Relaxed structures: Ta3MoS7Se

One point defect at a time was put into Ta3MoS7Se: Mo-on-Ta antisite (site 2 of 3); Se-on-Ta antisite (site 3 of 3); N interstitial. The perfect cell has 36 atoms. Its lattice was held, and the atoms relaxed.

Ta3MoS7Se (R3m), relaxed in r2SCAN+D3(BJ):
{"group": "R3m", "cell": {"a": 3.302, "c": 73.53}, "sites": [["Mo", "3a", 0, 0, 0.2502], ["S", "3a", 0, 0, 0.0602], ["S", "3a", 0, 0, 0.1026], ["S", "3a", 0, 0, 0.3104], ["S", "3a", 0, 0, 0.3528], ["S", "3a", 0, 0, 0.6038], ["S", "3a", 0, 0, 0.81], ["S", "3a", 0, 0, 0.8523], ["Se", "3a", 0, 0, 0.5608], ["Ta", "3a", 0, 0, 0.4977], ["Ta", "3a", 0, 0, 0.748], ["Ta", "3a", 0, 0, 0.9983]]}

A neutral Mo-on-Ta antisite (site 2 of 3) in Ta3MoS7Se (R3m), 36-atom cell, relaxed in r2SCAN+D3(BJ):
36
Lattice="0 5.7192 0 4.9529 -2.8596 0 -1.651 -0.9532 -24.5098" pbc="T T T"
S 3.302 -1.908 -23.064
S 1.65 0.954 -23.064
S 0.001 3.813 -23.064
S 1.674 -0.94 -20.06
S -0.022 1.919 -20.06
S 3.302 1.881 -20.06
Ta 0 0 -18.525
Mo 3.302 0 -18.525
Ta 1.651 2.86 -18.525
S 1.675 -0.94 -16.986
S -0.023 1.92 -16.986
S 3.302 1.879 -16.986
S 0 0 -13.995
S 3.302 0 -13.994
S 1.651 2.86 -13.995
Ta 3.302 -1.907 -12.442
Ta 1.651 0.954 -12.442
Ta 0.001 3.813 -12.442
S 0 0 -10.88
S 3.302 0 -10.88
S 1.651 2.86 -10.88
Se 3.302 -1.906 -7.787
Se 1.651 0.953 -7.787
Se 0 3.813 -7.787
Mo 1.651 -0.953 -6.119
Mo 0 1.906 -6.119
Mo 3.302 1.906 -6.119
S 3.302 -1.907 -4.628
S 1.651 0.953 -4.628
S 0 3.813 -4.628
S 1.651 -0.953 -1.669
S 0 1.906 -1.669
S 3.301 1.907 -1.669
Ta 0 -0.001 -0.112
Ta 3.303 0.001 -0.112
Ta 1.65 2.86 -0.112

A neutral Mo-on-Ta antisite (site 2 of 3) in Ta3MoS7Se (R3m), 36-atom cell, relaxed in rVV10:
36
Lattice="0 5.7968 0 5.0202 -2.8984 0 -1.6734 -0.9661 -24.6369" pbc="T T T"
S 3.347 -1.933 -23.167
S 1.672 0.967 -23.167
S 0.001 3.865 -23.167
S 1.695 -0.954 -20.181
S -0.022 1.945 -20.181
S 3.347 1.907 -20.181
Ta 0 0 -18.622
Mo 3.347 0 -18.622
Ta 1.674 2.898 -18.622
S 1.696 -0.953 -17.059
S -0.022 1.945 -17.059
S 3.347 1.906 -17.059
S 0 0 -14.083
S 3.347 0 -14.082
S 1.673 2.898 -14.083
Ta 3.347 -1.933 -12.508
Ta 1.673 0.966 -12.508
Ta 0 3.865 -12.508
S 0 0 -10.923
S 3.347 0 -10.923
S 1.674 2.898 -10.923
Se 3.347 -1.932 -7.849
Se 1.673 0.966 -7.849
Se 0 3.864 -7.849
Mo 1.673 -0.966 -6.145
Mo 0 1.932 -6.145
Mo 3.347 1.932 -6.145
S 3.346 -1.932 -4.634
S 1.673 0.966 -4.634
S 0 3.864 -4.634
S 1.674 -0.966 -1.69
S 0 1.932 -1.69
S 3.347 1.933 -1.69
Ta 0 -0.001 -0.111
Ta 3.348 0.001 -0.111
Ta 1.673 2.899 -0.111

A neutral Se-on-Ta antisite (site 3 of 3) in Ta3MoS7Se (R3m), 36-atom cell, relaxed in r2SCAN+D3(BJ):
36
Lattice="0 5.7192 0 4.9529 -2.8596 0 -1.651 -0.9532 -24.5098" pbc="T T T"
S 3.294 -1.878 -23.063
S 1.643 0.982 -23.063
S -0.008 3.842 -23.063
S 1.642 -0.906 -20.098
S -0.01 1.954 -20.098
S 3.293 1.955 -20.099
Ta -0.009 0.047 -18.545
Ta 3.292 0.05 -18.547
Ta 1.641 2.907 -18.545
S 1.643 -0.905 -16.987
S -0.011 1.954 -16.987
S 3.293 1.957 -16.986
S 3.289 0.127 -14.091
S 0.164 -0.056 -14.002
S 1.462 2.804 -14.002
Se 3.289 -2.566 -12.434
Ta 1.765 0.912 -12.432
Ta -0.139 3.772 -12.431
S 0.172 -0.056 -10.855
S 1.453 2.804 -10.855
S 3.289 0.154 -10.739
Se 3.291 -1.896 -7.749
Se 1.639 0.966 -7.743
Se -0.009 3.826 -7.743
Mo 1.641 -0.941 -6.079
Mo -0.012 1.919 -6.079
Mo 3.291 1.918 -6.079
S 3.291 -1.895 -4.587
S 1.64 0.966 -4.586
S -0.01 3.825 -4.586
S 1.643 -0.925 -1.665
S -0.008 1.934 -1.665
S 3.294 1.934 -1.665
Ta 4.945 -2.831 -0.11
Ta 3.294 0.028 -0.11
Ta 1.643 2.888 -0.111

A neutral Se-on-Ta antisite (site 3 of 3) in Ta3MoS7Se (R3m), 36-atom cell, relaxed in rVV10:
36
Lattice="0 5.7968 0 5.0202 -2.8984 0 -1.6734 -0.9661 -24.6369" pbc="T T T"
S 3.342 -1.904 -23.164
S 1.669 0.994 -23.164
S -0.005 3.893 -23.164
S 1.665 -0.925 -20.215
S -0.008 1.974 -20.215
S 3.339 1.974 -20.217
Ta -0.008 0.041 -18.64
Ta 3.338 0.044 -18.642
Ta 1.665 2.94 -18.64
S 1.667 -0.924 -17.059
S -0.01 1.974 -17.059
S 3.338 1.976 -17.058
S 3.33 0.131 -14.18
S 0.174 -0.061 -14.098
S 1.465 2.838 -14.097
Se 3.329 -2.589 -12.498
Ta 1.786 0.928 -12.502
Ta -0.147 3.826 -12.502
S 0.182 -0.059 -10.896
S 1.457 2.839 -10.897
S 3.329 0.162 -10.782
Se 3.336 -1.916 -7.814
Se 1.661 0.985 -7.806
Se -0.01 3.884 -7.806
Mo 1.664 -0.948 -6.107
Mo -0.012 1.951 -6.107
Mo 3.336 1.951 -6.107
S 3.336 -1.914 -4.595
S 1.662 0.985 -4.595
S -0.01 3.884 -4.595
S 1.669 -0.938 -1.685
S -0.005 1.96 -1.685
S 3.342 1.96 -1.685
Ta -0.005 0.028 -0.107
Ta 3.342 0.028 -0.107
Ta 1.669 2.926 -0.107

A neutral N interstitial in Ta3MoS7Se (R3m), 36-atom cell, relaxed in r2SCAN+D3(BJ):
37
Lattice="0 5.7192 0 4.9529 -2.8596 0 -1.651 -0.9532 -24.5098" pbc="T T T"
S 3.302 -1.868 -23.037
S 1.651 0.992 -23.037
S 0 3.851 -23.037
S 1.653 -0.997 -20.15
S -0.002 1.862 -20.15
S 3.302 1.863 -20.149
Ta 0.003 -0.048 -18.598
Ta 3.302 -0.042 -18.595
Ta 1.648 2.812 -18.598
S 1.651 -1.004 -17.043
S 0 1.856 -17.043
S 3.302 1.864 -17.038
S 3.302 -0.129 -14.232
S 0.118 -0.193 -14.051
S 1.534 2.667 -14.051
Ta 3.302 -2.173 -12.708
Ta 1.816 0.837 -12.411
Ta -0.164 3.697 -12.411
N 3.302 -0.437 -11.685
S 0.002 0.038 -10.98
S 1.65 2.898 -10.98
S 3.303 0.369 -10.246
Se 3.302 -1.798 -7.642
Se 1.636 1.076 -7.632
Se 0.014 3.936 -7.632
Mo 1.657 -0.836 -5.972
Mo -0.007 2.024 -5.972
Mo 3.302 2.023 -5.974
S 3.302 -1.794 -4.479
S 1.649 1.07 -4.482
S 0.001 3.93 -4.482
S 1.651 -0.911 -1.634
S 0 1.949 -1.634
S 3.302 1.949 -1.634
Ta 0 0.041 -0.081
Ta 3.302 0.041 -0.082
Ta 1.651 2.9 -0.081

A neutral N interstitial in Ta3MoS7Se (R3m), 36-atom cell, relaxed in rVV10:
37
Lattice="0 5.7968 0 5.0202 -2.8984 0 -1.6734 -0.9661 -24.6369" pbc="T T T"
S 3.346 -1.898 -23.137
S 1.673 1 -23.137
S 0 3.898 -23.137
S 1.675 -1.006 -20.268
S -0.002 1.893 -20.268
S 3.347 1.893 -20.268
Ta 0.002 -0.043 -18.694
Ta 3.347 -0.038 -18.692
Ta 1.672 2.855 -18.694
S 1.673 -1.013 -17.117
S 0.001 1.886 -17.117
S 3.347 1.894 -17.111
S 3.347 -0.136 -14.329
S 0.113 -0.192 -14.148
S 1.561 2.707 -14.149
Ta 3.347 -2.201 -12.775
Ta 1.833 0.848 -12.49
Ta -0.159 3.746 -12.489
N 3.347 -0.437 -11.742
S 0.005 0.032 -11.03
S 1.669 2.93 -11.03
S 3.348 0.357 -10.269
Se 3.347 -1.821 -7.705
Se 1.656 1.094 -7.692
Se 0.017 3.992 -7.692
Mo 1.681 -0.844 -5.998
Mo -0.008 2.054 -5.998
Mo 3.347 2.052 -5.999
S 3.347 -1.816 -4.485
S 1.671 1.088 -4.488
S 0.001 3.986 -4.488
S 1.673 -0.928 -1.651
S 0 1.971 -1.651
S 3.347 1.97 -1.652
Ta 0 0.036 -0.076
Ta 3.346 0.036 -0.076
Ta 1.673 2.935 -0.076
